Relaxed structures: TiN on GaP(110)

The contact is strained to fit the semiconductor's face, in one or more orientations, and the learned potential PET-MAD chose the terminations. DFT then relaxed each cell, with the semiconductor's middle held.

A periodic cell with two interfaces (Ga70N83P71Ti84), relaxed in r2SCAN:
308
Lattice="-7.7075 5.45 0 -3.8537 -10.9 0 -0.5828 -4.5873 43.6174" pbc="T T T"
Ga -5.781 -8.175 0
P -7.707 -6.813 0
P -3.854 -6.812 0
Ga -9.634 -2.725 0
Ga -5.781 -2.725 0
Ga -1.927 -2.725 0
P -7.707 -1.363 0
P -3.854 -1.363 0
Ga -5.781 2.725 0
P -7.707 4.088 0
Ga -3.854 -10.9 1.927
P -5.781 -9.538 1.927
Ga -7.707 -5.45 1.927
Ga -3.854 -5.45 1.927
P -9.634 -4.088 1.927
P -5.781 -4.088 1.927
P -1.927 -4.088 1.927
Ga -7.708 0 1.927
Ga -3.854 0 1.927
P -5.781 1.363 1.927
Ga -5.781 -8.175 3.854
P -7.708 -6.813 3.854
P -3.854 -6.812 3.854
Ga -9.634 -2.725 3.854
Ga -5.781 -2.725 3.854
Ga -1.927 -2.725 3.854
P -7.707 -1.363 3.854
P -3.854 -1.363 3.854
Ga -5.781 2.725 3.854
P -7.707 4.088 3.854
Ga -3.837 -10.902 5.772
P -5.764 -9.54 5.767
Ga -7.697 -5.451 5.793
Ga -3.854 -5.44 5.801
P -9.623 -4.08 5.782
P -5.787 -4.068 5.808
P -1.923 -4.087 5.805
Ga -7.707 -0.01 5.812
Ga -3.848 0.003 5.771
P -5.775 1.354 5.778
Ga -5.737 -8.154 7.67
P -7.687 -6.825 7.723
Ga -9.612 -2.714 7.711
Ga -1.933 -2.702 7.732
P -3.858 -1.362 7.675
Ga -5.76 2.695 7.719
P -7.684 4.058 7.664
P -3.824 -6.772 7.762
Ga -5.798 -2.709 7.772
P -7.719 -1.299 7.806
P -5.706 -9.6 9.538
Ga -3.805 -11.01 9.629
P -9.603 -4.184 9.596
Ga -3.797 -0.037 9.605
Ga -7.615 -5.466 9.667
Ga -3.872 -5.397 9.735
P -5.772 -4.025 9.734
P -5.727 1.332 9.679
P -1.989 -3.958 9.777
Ga -7.745 0.053 9.826
Ga -5.681 -7.948 11.119
Ga -9.611 -2.484 11.142
Ga -9.519 -8.003 11.433
P -3.851 -1.235 11.565
Ga -7.887 3.883 11.596
P -3.799 -6.763 11.714
P -7.534 -6.737 11.718
P -2.243 -2.762 11.705
P -7.739 -1.341 11.734
Ga -5.758 -2.713 11.761
P -3.672 -10.833 13.229
Ti -3.624 -6.392 14.429
N -1.715 -5.487 14.437
N -4.603 -4.604 14.45
N -7.504 -3.69 14.422
Ti -2.652 -3.686 14.446
Ti -5.572 -2.828 14.448
Ti -8.438 -1.82 14.444
N -5.564 1.751 14.384
N -6.561 -10.031 14.465
Ti -4.691 -9.052 14.542
Ti -7.515 -8.215 14.541
N -2.673 -8.219 14.468
Ti -10.348 -7.386 14.457
N -5.585 -7.314 14.466
N -8.489 -6.403 14.536
Ti -6.565 -5.539 14.481
Ti -9.321 -4.543 14.52
N -0.745 -2.766 14.489
N -3.649 -1.886 14.517
N -6.496 -0.961 14.508
Ti -1.822 -0.98 14.529
Ti -4.592 -0.055 14.492
Ti -7.508 0.846 14.541
Ti -6.532 -10.048 16.599
N -4.606 -9.128 16.565
N -7.5 -8.22 16.572
Ti -2.674 -8.225 16.565
N -10.393 -7.308 16.552
Ti -5.542 -7.296 16.603
Ti -8.481 -6.393 16.613
N -3.634 -6.401 16.558
N -6.537 -5.499 16.553
Ti -1.731 -5.504 16.576
N -9.422 -4.579 16.556
Ti -4.607 -4.58 16.584
Ti -7.482 -3.667 16.588
N -2.669 -3.685 16.558
N -5.569 -2.784 16.579
Ti -0.752 -2.748 16.58
N -8.461 -1.858 16.554
Ti -3.658 -1.884 16.602
Ti -6.513 -0.984 16.596
N -1.724 -0.954 16.563
N -4.609 -0.044 16.564
N -7.504 0.855 16.563
Ti -5.591 1.774 16.576
Ti -3.642 -10.947 16.697
N -3.641 -10.943 18.716
N -6.537 -10.036 18.716
Ti -4.615 -9.113 18.697
Ti -7.502 -8.218 18.723
N -2.675 -8.216 18.712
Ti -10.381 -7.331 18.713
N -5.573 -7.307 18.721
N -8.459 -6.402 18.724
Ti -3.638 -6.402 18.717
Ti -6.523 -5.498 18.706
N -1.714 -5.494 18.711
Ti -9.411 -4.581 18.708
N -4.602 -4.59 18.715
N -7.493 -3.679 18.715
Ti -2.678 -3.687 18.736
Ti -5.575 -2.78 18.73
N -0.756 -2.773 18.718
Ti -8.458 -1.852 18.718
N -3.647 -1.864 18.726
N -6.53 -0.953 18.716
Ti -1.722 -0.957 18.688
Ti -4.61 -0.043 18.731
Ti -7.496 0.865 18.694
N -5.567 1.767 18.71
N -5.567 -11.855 20.844
Ti -3.643 -10.944 20.817
Ti -6.529 -10.04 20.836
Ti -9.421 -9.125 20.846
N -4.604 -9.126 20.84
N -7.496 -8.221 20.838
Ti -2.671 -8.22 20.843
N -10.384 -7.309 20.841
Ti -5.569 -7.312 20.843
Ti -8.459 -6.4 20.833
N -3.639 -6.401 20.838
N -6.529 -5.494 20.842
Ti -1.71 -5.494 20.842
N -9.421 -4.586 20.845
Ti -4.603 -4.583 20.837
Ti -7.495 -3.676 20.84
N -2.677 -3.679 20.846
Ti -0.752 -2.768 20.846
N -8.457 -1.862 20.841
Ti -3.639 -1.861 20.847
Ti -6.536 -0.953 20.837
N -4.606 -0.044 20.831
N -7.494 0.866 20.837
N -5.566 -2.767 20.853
N -2.677 -8.219 22.945
Ti -4.605 -0.044 22.936
Ti -5.568 -11.857 22.992
N -3.639 -10.945 22.956
N -6.532 -10.036 22.957
N -9.419 -9.126 22.961
Ti -4.606 -9.132 22.968
Ti -7.491 -8.215 22.951
Ti -10.384 -7.312 22.96
N -5.564 -7.309 22.954
N -8.458 -6.404 22.971
Ti -3.642 -6.396 22.953
Ti -6.533 -5.489 22.979
N -1.716 -5.491 22.97
Ti -9.419 -4.589 22.975
N -4.605 -4.58 22.974
N -7.496 -3.674 22.96
Ti -2.676 -3.673 22.962
Ti -5.568 -2.768 22.977
N -0.748 -2.769 22.967
Ti -8.452 -1.856 22.966
N -3.642 -1.859 22.969
N -6.529 -0.952 22.969
Ti -7.497 0.864 22.979
Ti -2.677 -8.221 25.046
N -5.569 -11.853 25.117
Ti -3.629 -10.957 25.089
Ti -6.564 -10.045 25.08
Ti -9.402 -9.125 25.09
N -4.611 -9.135 25.096
N -7.488 -8.217 25.118
N -10.385 -7.318 25.135
Ti -5.573 -7.304 25.06
Ti -8.469 -6.417 25.111
N -3.642 -6.392 25.095
N -6.531 -5.49 25.106
Ti -1.719 -5.475 25.101
N -9.42 -4.592 25.103
Ti -4.592 -4.556 25.111
Ti -7.495 -3.676 25.083
N -2.674 -3.669 25.128
N -5.576 -2.768 25.129
Ti -0.748 -2.77 25.089
N -8.453 -1.851 25.101
Ti -3.661 -1.869 25.098
Ti -6.5 -0.951 25.099
N -4.604 -0.046 25.103
N -7.488 0.862 25.113
Ti -5.559 -11.853 27.121
N -9.4 -9.131 27.147
Ti -4.62 -9.12 27.106
N -2.694 -8.214 27.12
Ti -3.629 -6.399 27.1
Ti -6.533 -5.49 27.11
Ti -9.442 -4.588 27.121
Ti -8.477 -1.86 27.114
Ti -7.489 0.862 27.125
N -6.508 -10.043 27.181
Ti -7.436 -8.209 27.21
N -5.539 -7.294 27.173
N -7.53 -3.681 27.205
Ti -2.676 -3.654 27.233
Ti -5.616 -2.763 27.235
N -0.745 -2.768 27.201
N -3.654 -1.849 27.225
N -3.639 -10.947 27.291
Ti -10.367 -7.338 27.256
N -8.447 -6.407 27.289
N -1.718 -5.499 27.274
N -4.61 -4.593 27.28
N -6.547 -0.941 27.258
Ti -4.594 -0.052 27.257
Ga -8.354 -10.189 29.865
P -10.212 -8.533 29.922
P -6.467 -8.629 29.962
P -2.437 -8.512 30.034
P -6.27 -3.16 29.985
P -2.51 -3.202 29.986
Ga -4.447 -9.652 30.453
Ga -8.239 -4.276 30.538
Ga -8.246 1.199 30.528
Ga -4.398 -4.349 30.593
Ga -6.402 -12.702 31.967
P -4.439 -11.377 32.024
P -8.299 -11.335 31.988
Ga -6.383 -7.401 31.959
Ga -10.245 -7.338 31.953
Ga -6.281 -1.862 32.02
Ga -2.455 -7.331 32.088
P -8.284 -6 32.064
P -4.433 -6.046 32.123
P -8.236 -0.524 32.077
P -10.21 -8.654 33.942
P -2.501 -3.205 33.918
Ga -8.292 -10.045 33.953
Ga -4.444 -10.038 33.993
P -6.367 -8.678 33.96
P -2.493 -8.695 34.006
Ga -8.276 -4.612 34.01
Ga -4.42 -4.589 34.015
P -6.355 -3.236 33.959
Ga -8.274 0.878 34.004
Ga -6.367 -12.766 35.88
P -8.291 -11.397 35.893
P -4.435 -11.408 35.906
Ga -10.214 -7.32 35.892
Ga -6.355 -7.325 35.896
Ga -2.498 -7.318 35.923
P -8.281 -5.966 35.924
P -4.427 -5.958 35.924
Ga -6.355 -1.866 35.895
P -8.284 -0.5 35.913
Ga -8.288 -10.044 37.832
Ga -4.437 -10.042 37.837
P -10.213 -8.674 37.828
P -6.361 -8.678 37.831
P -2.507 -8.681 37.842
Ga -8.284 -4.587 37.843
Ga -4.432 -4.584 37.845
P -6.361 -3.222 37.829
P -2.507 -3.22 37.821
Ga -8.287 0.866 37.842
Ga -6.363 -12.762 39.764
P -8.29 -11.4 39.764
P -4.437 -11.4 39.764
Ga -10.217 -7.312 39.764
Ga -6.363 -7.312 39.764
Ga -2.51 -7.312 39.764
P -8.29 -5.95 39.764
P -4.437 -5.95 39.764
Ga -6.363 -1.862 39.764
P -8.29 -0.5 39.764
Ga -8.29 -10.037 41.69
Ga -4.437 -10.037 41.69
P -10.217 -8.675 41.69
P -6.363 -8.675 41.69
P -2.51 -8.675 41.69
Ga -8.29 -4.587 41.69
Ga -4.437 -4.587 41.69
P -6.363 -3.225 41.69
P -2.51 -3.225 41.69
Ga -8.29 0.863 41.69

A periodic cell with two interfaces (Ga56N55P59Ti66), relaxed in r2SCAN:
236
Lattice="7.7075 0 0 0 10.9 0 0.1894 -1.838 41.7488" pbc="T T T"
Ga 1.927 2.725 0
Ga 5.781 2.725 0
P 0 4.088 0
P 3.854 4.088 0
Ga 1.927 8.175 0
Ga 5.781 8.175 0
P 0 9.537 0
P 3.854 9.537 0
Ga 3.854 0 1.927
Ga 7.707 0 1.927
P 1.927 1.362 1.927
P 5.781 1.362 1.927
Ga 3.854 5.45 1.927
Ga 7.707 5.45 1.927
P 1.927 6.812 1.927
P 5.781 6.812 1.927
Ga 1.927 2.725 3.854
Ga 5.781 2.725 3.854
P 3.854 4.088 3.854
P 7.707 4.088 3.854
Ga 1.927 8.175 3.854
Ga 5.781 8.175 3.854
P 3.854 9.537 3.854
P 7.707 9.537 3.854
P 1.931 1.285 5.729
P 5.77 1.282 5.734
Ga 7.715 5.516 5.743
Ga 3.852 -0.075 5.835
Ga 7.707 -0.051 5.809
Ga 3.89 5.477 5.77
P 1.961 6.842 5.795
P 5.791 6.875 5.815
Ga 1.93 2.738 7.534
P 7.698 4.008 7.526
Ga 5.81 2.676 7.588
P 3.87 4.009 7.607
Ga 1.938 8.165 7.766
Ga 5.782 8.201 7.809
P 0.036 9.533 7.806
P 3.86 9.563 7.89
P 2.043 1.588 9.53
Ga 7.609 5.175 9.508
P 5.709 6.542 9.487
P 1.776 6.569 9.497
P 6.015 1.436 9.563
Ga 3.744 5.263 9.573
Ga 0.258 0.076 9.672
Ga 3.986 0.253 9.7
Ga 1.92 2.458 11.714
Ga 5.97 2.457 11.66
Ga 1.397 7.064 11.71
P 3.973 4.298 11.767
P 7.679 4.397 11.814
Ga 5.512 6.831 11.752
P 3.471 8.295 11.939
P 0.685 10.11 11.893
P 6.222 9.278 11.984
P 3.868 0.441 12.064
Ti 5.73 4.632 13.661
Ti 2.188 0.662 13.775
Ti 0.076 2.72 13.754
Ti 0.776 5.616 13.812
Ti 3.607 6.602 13.775
Ti 1.597 8.613 13.785
Ti 4.343 9.625 13.823
Ti 7.139 -0.301 13.91
Ti 4.982 1.648 13.889
Ti 2.937 3.685 13.893
Ti 6.459 7.677 13.954
N 5.475 0.044 15.01
N 0.566 1.044 14.97
N 3.351 2.014 14.991
N 6.173 3.01 14.986
N 1.269 3.981 14.972
N 4.094 4.976 14.973
N 6.875 5.948 14.968
N 1.992 6.966 14.977
N 4.79 7.927 14.991
N 7.615 8.975 15.007
N 2.685 9.944 14.98
Ti 1.02 -0.669 16.21
Ti 3.825 0.376 16.215
Ti 6.645 1.356 16.216
Ti 1.716 2.33 16.183
Ti 4.545 3.335 16.212
Ti 7.338 4.314 16.179
Ti 2.41 5.314 16.193
Ti 5.227 6.257 16.181
Ti 0.353 7.316 16.211
Ti 3.161 8.282 16.198
Ti 5.934 9.288 16.249
N 2.893 3.657 17.446
N 5.693 4.642 17.445
N 0.784 5.627 17.444
N 3.596 6.621 17.448
N 7.111 -0.299 17.46
N 2.189 0.687 17.455
N 4.987 1.673 17.458
N 0.089 2.675 17.453
N 6.4 7.616 17.454
N 1.5 8.611 17.455
N 4.287 9.6 17.453
Ti 5.454 0.01 18.697
Ti 0.548 1.019 18.709
Ti 3.356 2.014 18.728
Ti 6.145 2.988 18.699
Ti 1.262 3.981 18.721
Ti 4.051 4.977 18.713
Ti 6.856 5.957 18.699
Ti 1.938 6.944 18.691
Ti 4.76 7.949 18.717
Ti 7.563 8.946 18.723
Ti 2.66 9.933 18.71
N 1.007 -0.641 19.915
N 3.807 0.35 19.913
N 6.608 1.347 19.919
N 1.703 2.325 19.917
N 4.51 3.331 19.926
N 7.304 4.303 19.917
N 2.401 5.307 19.914
N 5.207 6.28 19.907
N 0.306 7.281 19.908
N 3.105 8.272 19.909
N 5.906 9.27 19.915
Ti 7.053 -0.315 21.104
Ti 2.142 0.673 21.113
Ti 4.954 1.665 21.123
Ti 7.782 2.663 21.128
Ti 2.849 3.645 21.117
Ti 5.662 4.642 21.135
Ti 0.755 5.627 21.112
Ti 3.557 6.609 21.11
Ti 6.352 7.598 21.089
Ti 1.457 8.598 21.111
Ti 4.267 9.602 21.125
N 2.612 -0.976 22.365
N 5.42 0.032 22.371
N 0.512 1.019 22.379
N 3.319 2.004 22.389
N 6.118 2.996 22.391
N 1.217 3.981 22.396
N 4.017 4.962 22.383
N 6.819 5.95 22.366
N 1.921 6.94 22.369
N 4.713 7.929 22.354
N 7.523 8.927 22.356
Ti 0.978 -0.612 23.618
Ti 3.776 0.329 23.611
Ti 6.58 1.349 23.638
Ti 7.281 4.302 23.644
Ti 2.394 5.307 23.643
Ti 5.18 6.292 23.622
Ti 0.27 7.249 23.608
Ti 3.057 8.274 23.608
Ti 5.864 9.26 23.563
Ti 1.684 2.321 23.65
Ti 4.485 3.343 23.685
N 7.031 -0.289 24.839
N 2.115 0.653 24.83
N 6.339 7.587 24.795
N 1.424 8.581 24.807
N 4.201 9.582 24.815
N 4.934 1.687 24.865
N 7.726 2.659 24.866
N 2.843 3.653 24.889
N 5.636 4.643 24.885
N 0.732 5.636 24.862
N 3.524 6.6 24.858
Ti 7.439 8.902 25.842
Ti 4.705 7.976 25.877
Ti 2.524 -0.991 25.989
Ti 5.404 -0.012 25.962
Ti 3.263 1.933 26
Ti 1.219 4.028 25.981
Ti 6.773 5.952 26.009
Ti 0.484 1.057 26.08
Ti 6.103 2.984 26.115
Ti 3.972 4.981 26.124
Ti 1.917 6.952 26.076
P 6.372 1.097 27.823
P 5.862 9.102 27.758
P 2.376 0.492 27.861
P 2.11 5.31 27.945
P 5.834 5.054 28.077
Ga 0.444 8.012 28.059
Ga 3.417 8.399 28.078
Ga 4.07 3.295 28.173
Ga 7.816 3.325 28.204
Ga 2.185 1.012 30.153
Ga 6.068 1.091 30.176
Ga 5.847 6.254 30.161
P 3.882 7.587 30.217
P 0.293 2.411 30.342
P 4.092 2.369 30.306
Ga 2.068 6.098 30.254
P 0.165 7.47 30.27
P 2.102 -0.465 32.012
P 5.968 -0.485 31.97
Ga 0.185 9.051 32.039
Ga 4.013 9.067 32.051
P 5.952 4.999 32.169
Ga 4.072 3.629 32.251
Ga 0.19 3.681 32.262
P 2.143 4.931 32.254
Ga 5.97 0.825 33.987
Ga 2.102 0.862 34
P 0.196 7.744 34.025
P 4.054 7.759 34.032
P 0.168 2.213 34.077
P 4.05 2.189 34.08
Ga 2.133 6.401 34.071
Ga 5.972 6.392 34.053
P 2.113 -0.471 35.959
P 5.974 -0.479 35.961
Ga 0.185 3.611 35.976
Ga 4.046 3.607 35.971
P 2.118 4.979 35.965
P 5.969 4.985 35.96
Ga 0.192 9.069 35.971
Ga 4.044 9.079 35.977
Ga 2.116 0.887 37.895
Ga 5.97 0.887 37.895
P 0.189 2.249 37.895
P 4.043 2.249 37.895
Ga 2.116 6.337 37.895
Ga 5.97 6.337 37.895
P 0.189 7.699 37.895
P 4.043 7.699 37.895
P 2.116 -0.476 39.822
P 5.97 -0.476 39.822
Ga 0.189 3.612 39.822
Ga 4.043 3.612 39.822
P 2.116 4.974 39.822
P 5.97 4.974 39.822
Ga 0.189 9.062 39.822
Ga 4.043 9.062 39.822

A periodic cell with two interfaces (Ga59N50P61Ti60), relaxed in r2SCAN:
230
Lattice="0 5.45 0 -15.4149 0 0 5.7832 -2.4108 42.9297" pbc="T T T"
Ga -13.488 2.725 0
Ga -9.634 2.725 0
Ga -5.781 2.725 0
Ga -1.927 2.725 0
P -11.561 4.088 0
P -7.707 4.088 0
P -3.854 4.088 0
P 0 4.088 0
Ga -11.561 0 1.927
Ga -7.708 0 1.927
Ga -3.854 0 1.927
Ga 0 0 1.927
P -13.488 1.362 1.927
P -9.634 1.362 1.927
P -5.781 1.362 1.927
P -1.927 1.362 1.927
Ga -13.488 2.725 3.854
Ga -9.634 2.725 3.854
Ga -5.781 2.725 3.854
Ga -1.927 2.725 3.854
P -11.561 4.088 3.854
P -7.707 4.088 3.854
P -3.854 4.088 3.854
P 0 4.088 3.854
Ga 0 0.017 5.743
Ga -11.54 0 5.768
Ga -7.707 -0.025 5.822
Ga -3.875 0 5.768
P -13.477 1.352 5.761
P -9.617 1.364 5.8
P -5.798 1.364 5.8
P -1.938 1.352 5.761
P 0 4.086 7.628
Ga -13.483 2.745 7.653
Ga -1.932 2.745 7.654
P -11.542 4.066 7.668
P -3.873 4.066 7.669
Ga -9.611 2.698 7.755
Ga -5.804 2.697 7.755
P -7.707 4.088 7.813
Ga -11.592 0.007 9.547
Ga -3.82 0.005 9.549
Ga 0.002 0.049 9.486
P -13.495 1.375 9.555
P -1.917 1.374 9.555
P -9.651 1.31 9.692
P -5.761 1.31 9.692
Ga -7.706 -0.051 9.825
P -11.649 4.125 11.446
P -3.758 4.121 11.447
P 0.004 4.157 11.371
Ga -13.547 2.737 11.463
Ga -1.859 2.735 11.464
Ga -9.812 2.638 11.636
Ga -5.596 2.634 11.639
P -7.704 3.788 11.717
Ga -3.395 -0.352 13.521
Ga 0.007 -0.386 13.492
Ga -12.004 -0.34 13.518
P -1.662 1.897 13.664
P 1.681 1.897 13.664
P -10.365 1.761 13.764
P -5.043 1.752 13.765
P -7.703 4.104 13.871
Ti -12.279 2.916 15.446
Ti -3.112 2.918 15.448
Ti 0.012 2.856 15.411
Ti -1.578 0.213 15.521
Ti 1.6 0.212 15.52
Ti -7.691 0.25 15.616
Ti -9.21 2.945 15.563
Ti -6.181 2.948 15.564
Ti -10.724 0.252 15.671
Ti -4.667 0.251 15.674
N -12.286 1.139 16.62
N -3.105 1.14 16.621
N 0.012 1.114 16.572
N -1.543 3.829 16.558
N 1.567 3.83 16.558
N -10.752 3.854 16.619
N -4.637 3.853 16.621
N -9.213 1.157 16.71
N -6.175 1.16 16.712
N -7.695 3.926 16.706
Ti 0.013 -0.705 17.747
Ti -12.326 -0.707 17.815
Ti -3.063 -0.706 17.817
Ti -1.535 2.039 17.782
Ti 1.561 2.039 17.781
Ti -10.786 2.081 17.836
Ti -7.695 2.08 17.829
Ti -4.603 2.083 17.838
Ti -9.232 -0.663 17.891
Ti -6.157 -0.664 17.892
N -10.799 0.232 19.042
N -4.589 0.232 19.043
N -1.514 0.221 18.999
N 1.54 0.22 18.998
N -12.341 2.949 19.02
N -3.047 2.95 19.021
N 0.013 2.942 18.989
N -7.694 0.244 19.063
N -9.247 2.959 19.053
N -6.142 2.959 19.054
Ti -12.326 1.106 20.239
Ti -3.062 1.106 20.241
Ti 0.014 1.102 20.238
Ti -10.795 3.86 20.244
Ti -4.593 3.861 20.245
Ti -1.514 3.86 20.22
Ti 1.541 3.861 20.22
Ti -9.244 1.131 20.253
Ti -6.145 1.132 20.253
Ti -7.694 3.86 20.259
N -12.343 -0.686 21.416
N -9.252 -0.679 21.416
N -6.136 -0.679 21.416
N -3.045 -0.686 21.417
N 0.014 -0.687 21.418
N -10.8 2.041 21.416
N -7.694 2.037 21.414
N -4.588 2.041 21.417
N -1.514 2.044 21.415
N 1.541 2.043 21.414
Ti -10.799 0.222 22.586
Ti -7.694 0.215 22.581
Ti -4.589 0.222 22.587
Ti -1.512 0.234 22.606
Ti 1.54 0.234 22.606
Ti -12.336 2.971 22.597
Ti -9.246 2.951 22.564
Ti -6.141 2.95 22.564
Ti -3.051 2.972 22.598
Ti 0.014 2.976 22.61
N -9.247 1.129 23.765
N -6.14 1.129 23.765
N -3.046 1.136 23.809
N 0.014 1.143 23.841
N 3.074 1.136 23.809
N -10.8 3.85 23.79
N -7.694 3.844 23.763
N -4.587 3.85 23.791
N -1.513 3.86 23.843
N 1.541 3.86 23.842
Ti -9.239 -0.698 24.968
Ti -6.149 -0.699 24.968
Ti -3.048 -0.663 25.018
Ti 3.076 -0.663 25.018
Ti -10.773 2.001 24.984
Ti -7.694 2.043 24.961
Ti -4.615 2.001 24.985
Ti 0.014 -0.676 25.067
Ti -1.537 2.044 25.076
Ti 1.565 2.044 25.076
N -7.694 0.169 26.096
N -9.228 2.936 26.124
N -6.16 2.936 26.124
N -10.749 0.215 26.188
N -4.638 0.214 26.189
N -3.091 2.946 26.243
N 3.118 2.946 26.242
N -1.533 0.276 26.266
N 1.561 0.276 26.266
N 0.014 2.971 26.298
Ti -9.17 1.124 27.196
Ti -6.218 1.124 27.195
Ti -10.741 3.836 27.209
Ti -4.647 3.835 27.209
Ti -3.148 1.068 27.32
Ti 3.175 1.069 27.32
Ti -7.694 3.838 27.255
Ti -1.572 -1.493 27.378
Ti 1.6 -1.493 27.378
Ti 0.014 1.105 27.36
P -7.694 0.091 28.983
P -3.502 -0.706 29.171
P 0.013 -0.745 29.173
P 3.528 -0.705 29.17
Ga -9.922 2.578 29.283
Ga -5.47 2.577 29.283
Ga -1.908 2.561 29.422
Ga 1.933 2.559 29.422
Ga 0.011 0.223 31.347
Ga -7.697 0.463 31.287
Ga -3.78 0.258 31.352
Ga 3.802 0.257 31.352
P -9.72 1.697 31.421
P -5.674 1.698 31.422
P -1.879 1.632 31.511
P 1.9 1.631 31.511
P -7.698 -1.024 33.179
P -3.817 -1.055 33.311
P 0.009 -1.068 33.324
P 3.836 -1.055 33.311
Ga -9.647 3.076 33.308
Ga -5.75 3.077 33.308
Ga -1.905 3.036 33.381
Ga 1.923 3.036 33.381
Ga -7.7 0.307 35.16
Ga -3.852 0.328 35.223
Ga 0.008 0.313 35.24
Ga 3.867 0.328 35.223
P -9.617 1.686 35.214
P -5.783 1.686 35.215
P -1.918 1.666 35.275
P 1.933 1.666 35.274
P -7.702 -1.036 37.122
P -3.859 -1.046 37.147
P 3.869 -1.046 37.147
Ga -9.618 3.038 37.148
Ga -5.786 3.038 37.148
P 0.005 -1.053 37.16
Ga 1.938 3.049 37.17
Ga -1.927 3.05 37.17
Ga -7.705 0.314 39.076
Ga -3.851 0.314 39.076
Ga 0.003 0.314 39.076
Ga 3.856 0.314 39.076
P -9.632 1.677 39.076
P -5.778 1.677 39.076
P -1.924 1.677 39.076
P 1.929 1.677 39.076
P -7.705 -1.048 41.003
P -3.851 -1.048 41.003
P 0.003 -1.048 41.003
P 3.856 -1.048 41.003
Ga -9.632 3.039 41.003
Ga -5.778 3.039 41.003
Ga -1.924 3.039 41.003
Ga 1.929 3.039 41.003
